Relaxed structures from a DFT study of P on O's site in SiO2 (P3221)

They can include metastable forms and reference structures, such as a clean host or a free molecule. Learned potentials proposed many of the starting structures, and made any amorphous part.

A periodic cell (O95PSi48, net moment 1 μB), relaxed in HSE06:
144
Lattice="-12.2981 4.2602 0 -2.4596 -12.7805 0 7.3788 4.2602 10.8321" pbc="T T T"
Si -8.513 -6.288 0.001
Si -3.608 -6.284 -0.001
Si -11.013 -2.012 0.019
Si -6.057 -2.017 0.031
Si -13.494 -6.285 0.091
O -4.575 -10.294 0.649
O -11.985 -6.062 0.608
O -2.155 -6.039 0.642
O -9.549 -1.766 0.636
O -11.988 2.472 0.642
O -7.04 2.582 0.57
O -7.081 -5.997 0.677
O -4.618 -1.774 0.706
O -9.483 1.834 1.078
O -4.605 1.802 1.133
O -9.531 -6.779 1.152
O -4.618 -6.759 1.162
O -12.009 -2.52 1.184
O -7.083 -2.51 1.168
O -2.149 -2.49 1.153
O -2.122 -10.857 1.367
Si -6.072 2.052 1.749
Si -10.987 -6.529 1.788
Si -6.062 -6.505 1.822
Si -1.164 -6.503 1.822
Si -8.541 -2.254 1.793
Si -3.581 -2.261 1.841
Si -10.927 1.991 1.757
Si -3.635 -10.717 1.883
O -9.042 -3.636 2.442
O -11.334 0.545 2.35
O -6.64 0.677 2.366
O -11.505 -7.897 2.454
O -6.579 -7.883 2.472
O -1.722 -7.838 2.525
O -4.068 -3.647 2.502
O -1.675 0.664 2.491
O -10.926 -5.389 2.928
O -1.062 -5.322 2.917
O 1.428 -1.175 2.944
O -8.485 -1.11 2.926
O -6.003 3.145 2.933
O -3.661 -9.579 3.023
O -5.96 -5.392 2.986
O -3.491 -1.146 3.003
Si -0.047 -4.22 3.502
Si -7.551 0.046 3.538
Si -7.527 -8.515 3.611
Si -9.994 -4.255 3.584
Si -5.032 -4.254 3.643
Si -2.588 0.016 3.65
Si -9.971 4.245 3.61
Si -2.66 -8.493 3.665
O -0.86 -2.922 3.996
O -10.924 -3.096 4.2
O -5.974 -3.097 4.245
O -8.478 1.172 4.216
O -8.463 -7.373 4.251
O -3.587 -7.373 4.348
O -3.549 1.128 4.299
O 1.372 1.107 4.259
O 0.766 -4.859 4.741
O -6.605 -0.579 4.678
O -1.716 -9.178 4.775
O -9.081 -4.88 4.758
O -4.129 -4.87 4.835
O -1.613 -0.561 4.803
O -9.031 3.65 4.78
O -4.16 3.624 4.779
Si -0.972 -1.955 5.294
Si -8.559 -6.257 5.409
Si 1.282 -6.25 5.369
Si -6.109 -1.943 5.361
Si 1.276 2.226 5.416
Si -8.498 2.266 5.402
Si -3.623 2.261 5.444
Si -3.655 -6.259 5.505
O -9.582 -1.738 6.044
O 0.478 -1.693 5.974
O -4.682 -1.62 6.036
O -7.027 2.478 6.019
O -7.118 -6.013 6.084
O -2.168 2.52 6.085
O 2.723 2.492 6.068
O -2.202 -6.079 6.167
O 0.281 -6.794 6.502
O -7.13 -2.445 6.5
O 2.853 -2.501 6.607
O 0.273 1.714 6.571
O -4.603 1.764 6.624
O -7.111 6.02 6.555
O -4.677 -6.71 6.664
P -1.986 -3.184 6.768
Si -8.567 -2.244 7.186
Si 1.38 -2.246 7.202
Si -6.079 1.978 7.225
Si -1.17 1.981 7.232
Si 3.744 2.009 7.218
Si -1.119 -6.581 7.253
Si -6.158 -6.544 7.266
Si -3.854 -2.225 7.281
O -9.051 -3.638 7.831
O 0.838 -3.625 7.841
O -4.199 4.816 7.835
O -1.604 -7.983 7.873
O -4.691 -3.465 7.878
O -6.608 0.593 7.852
O -1.72 0.607 7.866
O 3.248 0.63 7.877
O 3.809 -5.408 8.365
O -3.65 -1.102 8.419
O 1.396 -1.14 8.377
O -6.058 3.08 8.404
O -1.056 3.085 8.403
O 3.837 3.133 8.37
O -6.167 -5.503 8.501
O -0.936 -5.519 8.453
Si 2.334 -8.522 9.009
Si -0.064 -4.281 9.016
Si -7.531 -0.035 9.018
Si -2.641 -0.013 9.037
Si 2.329 -0.006 9.035
Si -5.109 4.219 9.029
Si -0.106 4.222 9.032
Si -5.29 -4.296 9.105
O -1.019 5.403 9.63
O 1.416 -7.381 9.674
O -1.01 -3.174 9.707
O 3.851 -3.159 9.691
O -3.553 1.125 9.705
O 1.402 1.126 9.703
O -6.021 5.374 9.674
O -4.102 -4.869 10.039
O -6.223 -3.309 9.958
O -6.59 -0.699 10.148
O -1.681 -0.678 10.148
O 0.913 -4.853 10.166
O 3.266 -0.645 10.177
O -4.165 3.614 10.187
O 0.807 3.621 10.214
O 5.73 3.622 10.157
Si -1.104 6.566 10.743
Si 1.354 -6.252 10.822
Si 6.235 2.247 10.821
